Relaxed structures from a DFT study of Ag on Ru's site at the basal ⟨a⟩ edge dislocation in Ru (P63/mmc)

They can include metastable forms and reference structures, such as a clean host or a free molecule. Learned potentials proposed many of the starting structures, and made any amorphous part.

The defect in the dipole's cell (AgRu743), relaxed in PBEsol with the first 503 atoms held:
744
Lattice="41.8698 0 0 0.0729 25.5336 2.3305 0 0 9.3219" pbc="T T T"
Ru 9.901 5.577 0.554
Ru 4.471 1.298 0.74
Ru 15.733 1.311 0.733
Ru 7.262 1.406 0.698
Ru 10.095 1.443 0.69
Ru 12.938 1.419 0.696
Ru 4.173 5.471 0.749
Ru 16.022 5.474 0.738
Ru 7.103 5.578 0.681
Ru 13.245 5.621 0.669
Ru 40.768 1.008 0.784
Ru 1.676 1.15 0.764
Ru 18.534 1.159 0.763
Ru 32.416 4.92 0.789
Ru 26.981 4.971 0.786
Ru 35.134 4.976 0.785
Ru 24.264 5.072 0.781
Ru 37.849 5.077 0.781
Ru 21.541 5.201 0.775
Ru 40.57 5.202 0.775
Ru 1.43 5.335 0.768
Ru 18.815 5.339 0.767
Ru 8.628 3.496 1.405
Ru 11.547 3.532 1.365
Ru 0.19 3.17 1.537
Ru 20.036 3.173 1.536
Ru 2.963 3.311 1.514
Ru 17.249 3.324 1.504
Ru 5.788 3.47 1.456
Ru 14.428 3.473 1.461
Ru 31.063 7.032 1.546
Ru 25.691 7.139 1.548
Ru 28.376 7.061 1.546
Ru 33.751 7.065 1.547
Ru 36.436 7.144 1.549
Ru 36.339 11.405 1.531
Ru 38.963 11.541 1.546
Ru 36.548 2.911 1.566
Ru 22.799 3.031 1.552
Ru 39.3 3.033 1.553
Ru 23.013 7.254 1.551
Ru 39.115 7.257 1.551
Ru 20.35 7.39 1.56
Ru 41.782 7.389 1.557
Ru 2.553 7.53 1.575
Ru 17.712 7.539 1.58
Ru 5.15 7.698 1.622
Ru 15.136 7.723 1.636
Ru 20.576 11.691 1.563
Ru 41.578 11.687 1.561
Ru 2.316 11.837 1.58
Ru 17.971 11.848 1.583
Ru 4.92 11.984 1.602
Ru 15.368 11.998 1.605
Ru 7.533 12.089 1.621
Ru 10.146 12.115 1.636
Ru 12.755 12.094 1.623
Ru 41.43 16 1.55
Ru 2.19 16.139 1.56
Ru 18.112 16.15 1.561
Ru 4.835 16.262 1.568
Ru 7.493 16.35 1.574
Ru 15.468 16.273 1.569
Ru 10.153 16.38 1.577
Ru 12.812 16.356 1.575
Ru 7.663 7.888 1.708
Ru 12.62 7.874 1.74
Ru 10.159 7.818 1.769
Ru 11.422 5.6 2.842
Ru 8.68 5.588 2.918
Ru 8.665 1.425 3.028
Ru 11.523 1.447 3.008
Ru 14.332 1.374 3.049
Ru 5.598 5.536 3.048
Ru 39.378 0.937 3.123
Ru 0.287 1.079 3.105
Ru 19.927 1.083 3.104
Ru 3.072 1.224 3.084
Ru 17.135 1.235 3.081
Ru 5.876 1.366 3.051
Ru 28.34 4.937 3.118
Ru 31.057 4.91 3.119
Ru 33.775 4.941 3.117
Ru 25.622 5.018 3.114
Ru 36.492 5.023 3.114
Ru 22.904 5.135 3.109
Ru 39.209 5.138 3.109
Ru 0.062 5.268 3.103
Ru 20.179 5.269 3.102
Ru 2.804 5.402 3.094
Ru 17.424 5.408 3.087
Ru 14.637 5.551 3.055
Ru 28.409 9.181 3.082
Ru 31.069 9.156 3.08
Ru 33.728 9.185 3.083
Ru 25.753 9.265 3.088
Ru 36.386 9.271 3.089
Ru 23.11 9.389 3.096
Ru 39.031 9.393 3.096
Ru 20.483 9.535 3.108
Ru 41.662 9.532 3.106
Ru 2.405 9.682 3.123
Ru 17.877 9.694 3.126
Ru 38.906 13.695 3.076
Ru 20.646 13.848 3.094
Ru 41.514 13.845 3.095
Ru 2.259 13.991 3.11
Ru 18.035 14.002 3.112
Ru 4.883 14.128 3.126
Ru 15.413 14.139 3.127
Ru 7.516 14.218 3.138
Ru 12.781 14.225 3.141
Ru 10.149 14.255 3.145
Ru 41.309 18.143 3.099
Ru 2.106 18.274 3.105
Ru 18.208 18.285 3.106
Ru 4.784 18.389 3.108
Ru 15.529 18.399 3.109
Ru 7.47 18.469 3.11
Ru 10.157 18.503 3.111
Ru 12.845 18.476 3.11
Ru 41.029 22.362 3.119
Ru 1.918 22.499 3.104
Ru 18.419 22.509 3.104
Ru 4.67 22.621 3.091
Ru 15.664 22.633 3.09
Ru 7.418 22.709 3.08
Ru 10.166 22.745 3.076
Ru 12.916 22.717 3.08
Ru 4.992 9.849 3.151
Ru 15.295 9.866 3.158
Ru 7.577 9.971 3.202
Ru 10.145 9.992 3.228
Ru 12.716 9.982 3.209
Ru 10.095 3.496 3.707
Ru 12.965 3.523 3.729
Ru 4.374 3.387 3.818
Ru 15.847 3.402 3.819
Ru 7.219 3.535 3.766
Ru 6.004 24.78 3.836
Ru 14.339 24.794 3.835
Ru 8.776 24.852 3.818
Ru 11.563 24.857 3.816
Ru 37.924 2.969 3.89
Ru 21.42 3.101 3.875
Ru 40.679 3.101 3.876
Ru 1.574 3.241 3.858
Ru 18.645 3.248 3.851
Ru 29.719 7.038 3.877
Ru 32.407 7.041 3.877
Ru 27.032 7.095 3.877
Ru 35.094 7.098 3.878
Ru 24.351 7.192 3.88
Ru 37.776 7.198 3.88
Ru 21.679 7.32 3.885
Ru 40.451 7.322 3.884
Ru 1.236 7.458 3.894
Ru 19.028 7.463 3.896
Ru 3.858 7.61 3.922
Ru 16.419 7.627 3.931
Ru 37.652 11.47 3.869
Ru 21.881 11.614 3.884
Ru 40.271 11.614 3.884
Ru 1.012 11.762 3.901
Ru 19.273 11.769 3.903
Ru 3.618 11.914 3.922
Ru 16.671 11.926 3.925
Ru 6.225 12.043 3.942
Ru 14.065 12.057 3.946
Ru 40.121 15.926 3.873
Ru 0.873 16.07 3.886
Ru 19.427 16.079 3.886
Ru 3.511 16.205 3.895
Ru 16.792 16.215 3.895
Ru 6.163 16.311 3.901
Ru 14.141 16.321 3.902
Ru 8.823 16.374 3.906
Ru 11.482 16.376 3.906
Ru 0.649 20.329 3.881
Ru 3.369 20.455 3.876
Ru 16.955 20.466 3.876
Ru 6.086 20.557 3.871
Ru 8.803 20.618 3.868
Ru 11.521 20.618 3.868
Ru 14.239 20.567 3.871
Ru 39.541 24.381 3.892
Ru 0.451 24.524 3.873
Ru 19.899 24.53 3.872
Ru 3.228 24.663 3.855
Ru 17.116 24.674 3.852
Ru 6.408 7.809 3.983
Ru 13.884 7.835 4.021
Ru 8.841 12.116 3.961
Ru 11.449 12.112 3.962
Ru 8.9 7.882 4.086
Ru 11.399 7.853 4.086
Ru 10.269 5.571 5.209
Ru 13.051 5.58 5.301
Ru 40.768 1.008 5.445
Ru 1.677 1.151 5.426
Ru 18.533 1.158 5.423
Ru 4.471 1.296 5.399
Ru 15.732 1.314 5.398
Ru 7.263 1.408 5.362
Ru 10.099 1.441 5.35
Ru 12.938 1.415 5.354
Ru 32.417 4.917 5.449
Ru 26.981 4.971 5.446
Ru 35.133 4.976 5.447
Ru 24.264 5.072 5.442
Ru 37.85 5.078 5.442
Ru 21.542 5.2 5.436
Ru 40.57 5.203 5.437
Ru 1.424 5.335 5.429
Ru 18.805 5.34 5.428
Ru 4.2 5.466 5.408
Ru 16.055 5.485 5.403
Ru 6.974 5.611 5.356
Ru 27.08 9.217 5.416
Ru 29.738 9.161 5.411
Ru 32.398 9.161 5.412
Ru 35.058 9.222 5.416
Ru 24.429 9.324 5.422
Ru 37.711 9.328 5.423
Ru 21.794 9.461 5.431
Ru 40.349 9.462 5.431
Ru 1.101 9.605 5.444
Ru 19.177 9.613 5.447
Ru 40.21 13.77 5.416
Ru 0.951 13.918 5.433
Ru 19.341 13.926 5.434
Ru 3.57 14.062 5.449
Ru 0.77 18.21 5.434
Ru 3.444 18.335 5.437
Ru 16.87 18.346 5.438
Ru 6.126 18.435 5.439
Ru 14.188 18.442 5.44
Ru 8.813 18.493 5.441
Ru 11.502 18.498 5.441
Ru 0.54 22.431 5.442
Ru 3.295 22.563 5.428
Ru 17.041 22.574 5.428
Ru 6.044 22.671 5.416
Ru 8.793 22.734 5.408
Ru 11.54 22.739 5.406
Ru 14.29 22.681 5.415
Ru 37.99 0.869 5.463
Ru 3.703 9.761 5.466
Ru 16.585 9.782 5.469
Ru 6.28 9.925 5.505
Ru 14.003 9.938 5.516
Ru 16.725 14.076 5.45
Ru 6.198 14.183 5.463
Ru 8.833 14.246 5.474
Ru 14.098 14.19 5.466
Ru 11.465 14.251 5.474
Ru 8.864 9.995 5.552
Ru 11.425 9.997 5.553
Ru 8.654 3.524 6.037
Ru 5.778 3.46 6.131
Ru 11.563 3.492 6.06
Ru 14.411 3.491 6.104
Ru 10.173 24.868 6.145
Ru 36.549 2.911 6.227
Ru 22.8 3.03 6.213
Ru 39.301 3.033 6.214
Ru 0.189 3.17 6.199
Ru 20.034 3.174 6.195
Ru 2.968 3.313 6.171
Ru 17.253 3.323 6.17
Ru 31.063 7.032 6.207
Ru 25.691 7.139 6.209
Ru 28.375 7.061 6.207
Ru 33.75 7.065 6.208
Ru 36.436 7.144 6.209
Ru 23.013 7.254 6.212
Ru 39.115 7.258 6.212
Ru 20.35 7.39 6.219
Ru 41.782 7.389 6.219
Ru 2.556 7.528 6.234
Ru 17.717 7.541 6.242
Ru 36.338 11.404 6.192
Ru 38.963 11.541 6.207
Ru 20.576 11.691 6.224
Ru 41.578 11.687 6.222
Ru 2.316 11.837 6.241
Ru 17.971 11.849 6.244
Ru 41.43 15.999 6.211
Ru 2.19 16.139 6.221
Ru 18.112 16.15 6.222
Ru 4.835 16.262 6.229
Ru 7.493 16.349 6.235
Ru 15.468 16.273 6.23
Ru 10.152 16.38 6.238
Ru 12.812 16.356 6.235
Ru 41.158 20.264 6.215
Ru 2.01 20.394 6.209
Ru 18.316 20.404 6.209
Ru 4.727 20.509 6.204
Ru 15.597 20.52 6.204
Ru 7.445 20.594 6.2
Ru 10.162 20.626 6.198
Ru 12.879 20.6 6.2
Ru 40.931 24.453 6.213
Ru 1.84 24.595 6.194
Ru 18.507 24.604 6.193
Ru 4.617 24.726 6.174
Ru 15.727 24.736 6.174
Ru 7.388 24.823 6.159
Ru 12.949 24.831 6.153
Ru 5.148 7.696 6.282
Ru 15.139 7.734 6.302
Ru 4.92 11.984 6.263
Ru 15.369 11.998 6.266
Ru 7.533 12.088 6.28
Ru 10.145 12.115 6.297
Ru 12.755 12.094 6.286
Ru 10.139 7.82 6.431
Ru 7.669 7.877 6.381
Ru 12.633 7.89 6.387
Ru 8.727 5.606 7.514
Ru 11.46 5.591 7.553
Ru 3.073 1.223 7.745
Ru 17.135 1.237 7.741
Ru 5.872 1.363 7.715
Ru 8.673 1.441 7.674
Ru 11.529 1.432 7.689
Ru 14.325 1.382 7.705
Ru 5.578 5.539 7.727
Ru 14.614 5.551 7.693
Ru 28.409 9.181 7.743
Ru 31.068 9.156 7.74
Ru 33.728 9.184 7.744
Ru 25.753 9.266 7.749
Ru 38.906 13.695 7.737
Ru 7.418 22.709 7.742
Ru 10.167 22.744 7.737
Ru 12.915 22.716 7.74
Ru 39.378 0.937 7.785
Ru 0.286 1.079 7.766
Ru 19.926 1.083 7.765
Ru 28.34 4.937 7.779
Ru 31.057 4.91 7.78
Ru 33.775 4.941 7.779
Ru 25.622 5.018 7.775
Ru 36.492 5.023 7.775
Ru 22.904 5.135 7.77
Ru 39.209 5.138 7.77
Ru 0.06 5.268 7.764
Ru 20.178 5.269 7.763
Ru 2.807 5.401 7.752
Ru 17.427 5.41 7.752
Ru 36.386 9.271 7.75
Ru 23.109 9.389 7.757
Ru 39.031 9.393 7.757
Ru 20.483 9.535 7.768
Ru 41.662 9.532 7.768
Ru 2.405 9.682 7.783
Ru 17.878 9.694 7.788
Ru 4.992 9.846 7.812
Ru 15.296 9.871 7.82
Ru 20.646 13.849 7.755
Ru 41.515 13.844 7.756
Ru 2.259 13.991 7.771
Ru 18.035 14.002 7.772
Ru 4.883 14.127 7.786
Ru 15.413 14.14 7.789
Ru 7.516 14.219 7.8
Ru 12.781 14.225 7.801
Ru 10.149 14.255 7.806
Ru 41.309 18.143 7.761
Ru 2.105 18.275 7.767
Ru 18.207 18.285 7.767
Ru 4.785 18.389 7.769
Ru 15.53 18.399 7.77
Ru 7.469 18.47 7.771
Ru 10.158 18.503 7.772
Ru 12.845 18.476 7.771
Ru 41.028 22.362 7.781
Ru 1.919 22.499 7.765
Ru 18.419 22.508 7.765
Ru 4.671 22.622 7.751
Ru 15.664 22.633 7.752
Ru 7.572 9.978 7.861
Ru 10.147 9.992 7.889
Ru 12.711 9.979 7.872
Ru 7.233 3.523 8.403
Ru 10.09 3.501 8.373
Ru 12.978 3.547 8.415
Ru 21.419 3.101 8.536
Ru 40.678 3.101 8.538
Ru 1.576 3.241 8.517
Ru 18.647 3.249 8.515
Ru 4.365 3.387 8.488
Ru 15.836 3.402 8.469
Ru 29.719 7.039 8.538
Ru 32.407 7.04 8.538
Ru 27.032 7.094 8.539
Ru 35.094 7.1 8.539
Ru 24.351 7.193 8.541
Ru 37.776 7.197 8.541
Ru 21.679 7.32 8.545
Ru 40.451 7.322 8.545
Ru 37.652 11.469 8.53
Ru 21.881 11.613 8.545
Ru 40.271 11.614 8.545
Ru 40.12 15.926 8.534
Ru 0.873 16.071 8.547
Ru 19.428 16.078 8.547
Ru 0.649 20.33 8.542
Ru 3.37 20.455 8.537
Ru 16.956 20.466 8.537
Ru 6.086 20.557 8.532
Ru 8.803 20.615 8.529
Ru 11.521 20.622 8.529
Ru 14.238 20.566 8.532
Ru 0.45 24.524 8.534
Ru 19.899 24.531 8.533
Ru 3.229 24.663 8.515
Ru 17.116 24.675 8.513
Ru 6.003 24.781 8.498
Ru 8.778 24.85 8.479
Ru 14.338 24.793 8.495
Ru 11.565 24.858 8.479
Ru 37.923 2.969 8.551
Ru 1.237 7.458 8.554
Ru 19.03 7.463 8.559
Ru 3.858 7.607 8.583
Ru 16.42 7.631 8.595
Ru 1.012 11.762 8.562
Ru 19.273 11.769 8.564
Ru 3.618 11.912 8.583
Ru 16.671 11.928 8.587
Ru 6.224 12.047 8.604
Ru 8.841 12.112 8.62
Ru 11.449 12.118 8.625
Ru 14.064 12.053 8.607
Ru 3.511 16.204 8.556
Ru 16.792 16.216 8.557
Ru 6.163 16.312 8.562
Ru 14.141 16.32 8.564
Ru 8.823 16.373 8.567
Ru 11.483 16.377 8.567
Ru 39.541 24.382 8.554
Ru 6.411 7.811 8.66
Ru 13.888 7.837 8.66
Ru 8.905 7.877 8.739
Ru 11.405 7.865 8.753
Ru 27.08 9.218 10.076
Ru 29.738 9.159 10.072
Ru 32.398 9.162 10.073
Ru 35.058 9.221 10.077
Ru 24.429 9.323 10.083
Ru 37.71 9.328 10.084
Ru 21.794 9.461 10.093
Ru 40.349 9.461 10.092
Ru 1.102 9.605 10.105
Ru 19.177 9.613 10.107
Ru 3.701 9.763 10.126
Ru 16.581 9.779 10.133
Ru 40.21 13.77 10.077
Ru 0.951 13.918 10.094
Ru 19.341 13.926 10.095
Ru 3.57 14.063 10.11
Ru 16.725 14.075 10.112
Ru 6.198 14.181 10.124
Ru 8.833 14.248 10.134
Ru 11.465 14.249 10.136
Ru 14.098 14.192 10.126
Ru 0.77 18.21 10.094
Ru 3.444 18.335 10.098
Ru 16.87 18.346 10.099
Ru 6.126 18.434 10.101
Ru 14.188 18.444 10.101
Ru 8.813 18.495 10.102
Ru 11.502 18.497 10.102
Ru 0.54 22.431 10.102
Ru 3.295 22.563 10.089
Ru 17.041 22.575 10.089
Ru 6.044 22.671 10.077
Ru 8.793 22.735 10.068
Ru 11.541 22.739 10.069
Ru 14.289 22.68 10.076
Ru 6.283 9.923 10.167
Ru 14.004 9.938 10.177
Ru 8.863 10.001 10.21
Ru 11.424 9.991 10.218
Ru 4.617 24.724 10.837
Ru 15.725 24.739 10.833
Ru 7.392 24.823 10.816
Ru 12.953 24.833 10.817
Ru 10.167 24.869 10.807
Ru 41.159 20.264 10.876
Ru 2.01 20.394 10.87
Ru 18.316 20.404 10.87
Ru 4.728 20.509 10.865
Ru 15.597 20.52 10.865
Ru 7.445 20.593 10.861
Ru 10.162 20.626 10.859
Ru 12.88 20.6 10.861
Ru 40.932 24.453 10.874
Ru 1.84 24.595 10.855
Ru 18.506 24.604 10.854
Ru 26.892 0.727 0.814
Ru 29.661 0.654 0.82
Ru 32.447 0.674 0.824
Ru 35.22 0.76 0.813
Ru 24.104 0.864 0.798
Ru 37.996 0.876 0.799
Ru 21.318 1.011 0.782
Ru 29.698 4.913 0.785
Ru 28.436 11.304 1.522
Ru 31.071 11.273 1.518
Ru 33.707 11.31 1.524
Ru 25.805 11.394 1.533
Ru 23.185 11.537 1.547
Ru 28.488 15.533 1.474
Ru 31.071 15.507 1.462
Ru 33.64 15.562 1.488
Ru 25.916 15.668 1.509
Ru 36.216 15.704 1.519
Ru 23.337 15.844 1.537
Ru 38.811 15.853 1.539
Ru 28.31 2.811 1.571
Ru 31.051 2.784 1.573
Ru 33.799 2.825 1.57
Ru 25.56 2.9 1.562
Ru 20.734 16.004 1.552
Ru 31.035 17.624 2.938
Ru 28.457 13.429 3.048
Ru 31.071 13.399 3.04
Ru 33.688 13.446 3.05
Ru 28.572 17.619 2.974
Ru 33.531 17.668 3.007
Ru 26.065 17.815 3.033
Ru 33.835 0.715 3.147
Ru 25.499 0.793 3.136
Ru 36.609 0.816 3.136
Ru 22.712 0.938 3.12
Ru 25.846 13.536 3.058
Ru 36.298 13.554 3.062
Ru 23.247 13.69 3.078
Ru 36.055 17.855 3.057
Ru 23.495 17.999 3.082
Ru 38.664 18.004 3.089
Ru 20.865 18.149 3.098
Ru 23.951 22.222 3.138
Ru 38.272 22.225 3.134
Ru 21.179 22.368 3.117
Ru 28.282 0.682 3.15
Ru 31.051 0.653 3.156
Ru 32.637 21.992 3.205
Ru 26.793 22.053 3.181
Ru 35.482 22.094 3.174
Ru 29.7 22.001 3.268
Ru 29.784 15.515 3.796
Ru 32.347 15.527 3.798
Ru 27.205 15.592 3.819
Ru 34.931 15.621 3.838
Ru 26.935 2.849 3.896
Ru 29.681 2.786 3.905
Ru 32.425 2.798 3.902
Ru 35.175 2.867 3.897
Ru 24.182 2.962 3.886
Ru 27.119 11.342 3.857
Ru 29.753 11.276 3.852
Ru 32.389 11.287 3.851
Ru 35.024 11.354 3.859
Ru 24.493 11.461 3.87
Ru 24.63 15.757 3.858
Ru 37.513 15.779 3.861
Ru 22.039 15.926 3.875
Ru 25.15 20.063 3.905
Ru 37.071 20.068 3.902
Ru 22.393 20.201 3.887
Ru 39.802 20.195 3.89
Ru 19.673 20.339 3.882
Ru 28.306 24.086 3.95
Ru 31.14 24.077 3.938
Ru 33.97 24.126 3.932
Ru 25.487 24.222 3.906
Ru 36.767 24.251 3.908
Ru 22.682 24.384 3.888
Ru 27.906 19.876 4.003
Ru 34.243 19.963 3.965
Ru 31.457 19.88 4.087
Ru 32.287 17.61 5.296
Ru 27.313 17.684 5.337
Ru 29.786 17.68 5.261
Ru 21.318 1.011 5.444
Ru 29.699 4.911 5.448
Ru 29.765 13.411 5.371
Ru 32.379 13.415 5.375
Ru 27.149 13.474 5.383
Ru 34.994 13.493 5.387
Ru 24.546 13.608 5.398
Ru 37.6 13.625 5.401
Ru 21.946 13.769 5.417
Ru 34.783 17.753 5.359
Ru 24.789 17.912 5.394
Ru 37.356 17.932 5.407
Ru 22.183 18.077 5.422
Ru 39.982 18.072 5.428
Ru 19.538 18.218 5.433
Ru 19.795 22.44 5.441
Ru 26.888 0.732 5.468
Ru 29.666 0.655 5.486
Ru 32.443 0.679 5.483
Ru 35.224 0.765 5.471
Ru 24.103 0.866 5.458
Ru 31.176 22.002 5.55
Ru 34.06 22.032 5.533
Ru 25.356 22.143 5.482
Ru 36.882 22.16 5.478
Ru 22.566 22.294 5.458
Ru 39.655 22.293 5.457
Ru 28.275 21.94 5.555
Ru 28.496 15.546 6.132
Ru 31.062 15.52 6.123
Ru 28.307 2.81 6.233
Ru 31.053 2.784 6.236
Ru 33.8 2.826 6.231
Ru 25.56 2.902 6.223
Ru 28.437 11.306 6.183
Ru 31.07 11.274 6.18
Ru 33.707 11.314 6.185
Ru 25.805 11.397 6.194
Ru 23.185 11.536 6.208
Ru 33.641 15.557 6.154
Ru 25.913 15.663 6.177
Ru 36.221 15.699 6.182
Ru 23.337 15.844 6.197
Ru 38.812 15.853 6.2
Ru 20.734 16.004 6.213
Ru 35.703 20.001 6.247
Ru 23.774 20.131 6.225
Ru 38.431 20.133 6.225
Ru 21.031 20.271 6.215
Ru 26.905 24.14 6.246
Ru 35.373 24.189 6.248
Ru 24.079 24.308 6.227
Ru 38.157 24.318 6.229
Ru 21.291 24.458 6.21
Ru 26.538 19.983 6.257
Ru 32.664 19.963 6.345
Ru 29.716 24.053 6.291
Ru 32.563 24.096 6.265
Ru 29.96 19.906 6.446
Ru 28.588 17.652 7.608
Ru 31.02 17.656 7.609
Ru 33.525 17.669 7.641
Ru 28.455 13.433 7.705
Ru 31.073 13.407 7.7
Ru 33.688 13.441 7.713
Ru 25.847 13.537 7.722
Ru 36.297 13.558 7.725
Ru 23.247 13.69 7.738
Ru 26.068 17.818 7.695
Ru 36.054 17.862 7.725
Ru 23.497 18 7.743
Ru 28.279 0.683 7.809
Ru 31.052 0.653 7.817
Ru 33.837 0.719 7.811
Ru 25.495 0.798 7.797
Ru 36.61 0.816 7.798
Ru 22.711 0.938 7.782
Ru 38.661 18.002 7.751
Ru 20.865 18.149 7.76
Ru 26.764 22.063 7.829
Ru 35.486 22.092 7.824
Ru 23.957 22.222 7.801
Ru 38.273 22.227 7.797
Ru 21.176 22.369 7.778
Ru 29.7 21.948 7.947
Ru 32.659 22.037 7.88
Ru 29.781 15.516 8.442
Ru 24.181 2.963 8.548
Ru 27.12 11.339 8.519
Ru 29.753 11.282 8.509
Ru 32.389 11.281 8.512
Ru 35.024 11.355 8.52
Ru 24.493 11.462 8.531
Ru 32.354 15.525 8.467
Ru 27.204 15.598 8.484
Ru 34.928 15.631 8.5
Ru 24.63 15.76 8.518
Ru 37.512 15.778 8.523
Ru 22.039 15.926 8.536
Ru 22.392 20.202 8.548
Ru 19.673 20.338 8.543
Ru 22.681 24.384 8.549
Ru 29.681 2.779 8.565
Ru 32.424 2.799 8.565
Ru 26.936 2.851 8.559
Ru 35.176 2.867 8.559
Ru 27.909 19.899 8.586
Ru 34.258 19.963 8.596
Ru 25.149 20.059 8.572
Ru 37.07 20.072 8.567
Ru 39.802 20.194 8.55
Ru 28.292 24.1 8.591
Ru 31.143 24.063 8.607
Ru 33.982 24.149 8.589
Ru 25.483 24.232 8.566
Ru 36.766 24.251 8.569
Ru 31.464 19.925 8.687
Ru 29.798 17.559 9.915
Ru 32.253 17.663 9.946
Ru 29.765 13.401 10.033
Ru 32.38 13.416 10.036
Ru 27.149 13.476 10.042
Ru 34.994 13.493 10.047
Ru 27.333 17.714 10.004
Ru 34.778 17.767 10.023
Ru 24.546 13.608 10.059
Ru 37.599 13.626 10.063
Ru 21.946 13.769 10.077
Ru 24.789 17.908 10.053
Ru 37.35 17.937 10.07
Ru 22.184 18.078 10.084
Ru 39.982 18.071 10.087
Ru 19.538 18.218 10.094
Ru 25.368 22.149 10.147
Ru 36.887 22.159 10.144
Ru 22.558 22.294 10.118
Ru 39.656 22.295 10.116
Ru 19.796 22.44 10.102
Ru 28.168 22.018 10.179
Ru 31.252 22.003 10.23
Ru 34.07 22.052 10.178
Ru 26.507 19.976 10.92
Ru 35.658 20.021 10.908
Ru 23.779 20.135 10.883
Ru 38.447 20.131 10.887
Ru 21.029 20.27 10.876
Ru 29.716 24.035 10.933
Ru 32.576 24.102 10.931
Ru 26.888 24.159 10.913
Ru 35.373 24.192 10.912
Ru 24.079 24.307 10.887
Ru 38.161 24.318 10.891
Ru 21.289 24.459 10.871
Ag 29.678 19.899 11.024
Ru 32.943 19.893 10.993
